Relaxed structures: Mg6SnO8

In Mg6SnO8, every Sn atom was replaced by W or Pb. Each began in the structure of Mg6SnO8, and the atoms and the lattice relaxed within its symmetry.

Mg6SnO8 (Fm-3m), relaxed in LDA (GPAW):
{"group": "Fm-3m", "cell": {"a": 8.446}, "sites": [["Mg", "24d", 0, 0.25, 0.25], ["O", "8c", 0.25, 0.25, 0.25], ["O", "24e", 0, 0, 0.2399], ["Sn", "4a", 0, 0, 0]]}

Mg6SnO8 (Fm-3m), relaxed in r2SCAN-L (VASP):
{"group": "Fm-3m", "cell": {"a": 8.522}, "sites": [["Mg", "24d", 0, 0.25, 0.25], ["O", "8c", 0.25, 0.25, 0.25], ["O", "24e", 0, 0, 0.2404], ["Sn", "4a", 0, 0, 0]]}

Mg6SnO8 (Fm-3m), relaxed in vdW-DF-cx (SIESTA):
{"group": "Fm-3m", "cell": {"a": 8.646}, "sites": [["Mg", "24d", 0, 0.25, 0.25], ["O", "8c", 0.25, 0.25, 0.25], ["O", "24e", 0, 0, 0.2408], ["Sn", "4a", 0, 0, 0]]}

Mg6WO8 (Fm-3m), relaxed in PBEsol (VASP):
{"group": "Fm-3m", "cell": {"a": 8.49}, "sites": [["Mg", "24d", 0, 0.25, 0.25], ["O", "8c", 0.25, 0.25, 0.25], ["O", "24e", 0, 0, 0.2389], ["W", "4a", 0, 0, 0]]}

Mg6WO8 (Fm-3m), relaxed in r2SCAN-L (VASP):
{"group": "Fm-3m", "cell": {"a": 8.475}, "sites": [["Mg", "24d", 0, 0.25, 0.25], ["O", "8c", 0.25, 0.25, 0.25], ["O", "24e", 0, 0, 0.2401], ["W", "4a", 0, 0, 0]]}

Mg6PbO8 (Fm-3m), relaxed in PBEsol (VASP):
{"group": "Fm-3m", "cell": {"a": 8.619}, "sites": [["Mg", "24d", 0, 0.25, 0.25], ["O", "8c", 0.25, 0.25, 0.25], ["O", "24e", 0, 0, 0.248], ["Pb", "4a", 0, 0, 0]]}

Mg6PbO8 (Fm-3m), relaxed in LDA (GPAW):
{"group": "Fm-3m", "cell": {"a": 8.519}, "sites": [["Mg", "24d", 0, 0.25, 0.25], ["O", "8c", 0.25, 0.25, 0.25], ["O", "24e", 0, 0, 0.248], ["Pb", "4a", 0, 0, 0]]}

Mg6PbO8 (Fm-3m), relaxed in r2SCAN-L (VASP):
{"group": "Fm-3m", "cell": {"a": 8.599}, "sites": [["Mg", "24d", 0, 0.25, 0.25], ["O", "8c", 0.25, 0.25, 0.25], ["O", "24e", 0, 0, 0.2485], ["Pb", "4a", 0, 0, 0]]}

Mg6PbO8 (Fm-3m), relaxed in HSE06 (VASP):
{"group": "Fm-3m", "cell": {"a": 8.602}, "sites": [["Mg", "24d", 0, 0.25, 0.25], ["O", "8c", 0.25, 0.25, 0.25], ["O", "24e", 0, 0, 0.2459], ["Pb", "4a", 0, 0, 0]]}

Mg6PbO8 (Fm-3m), relaxed in vdW-DF-cx (SIESTA):
{"group": "Fm-3m", "cell": {"a": 8.725}, "sites": [["Mg", "24d", 0, 0.25, 0.25], ["O", "8c", 0.25, 0.25, 0.25], ["O", "24e", 0, 0, 0.2487], ["Pb", "4a", 0, 0, 0]]}
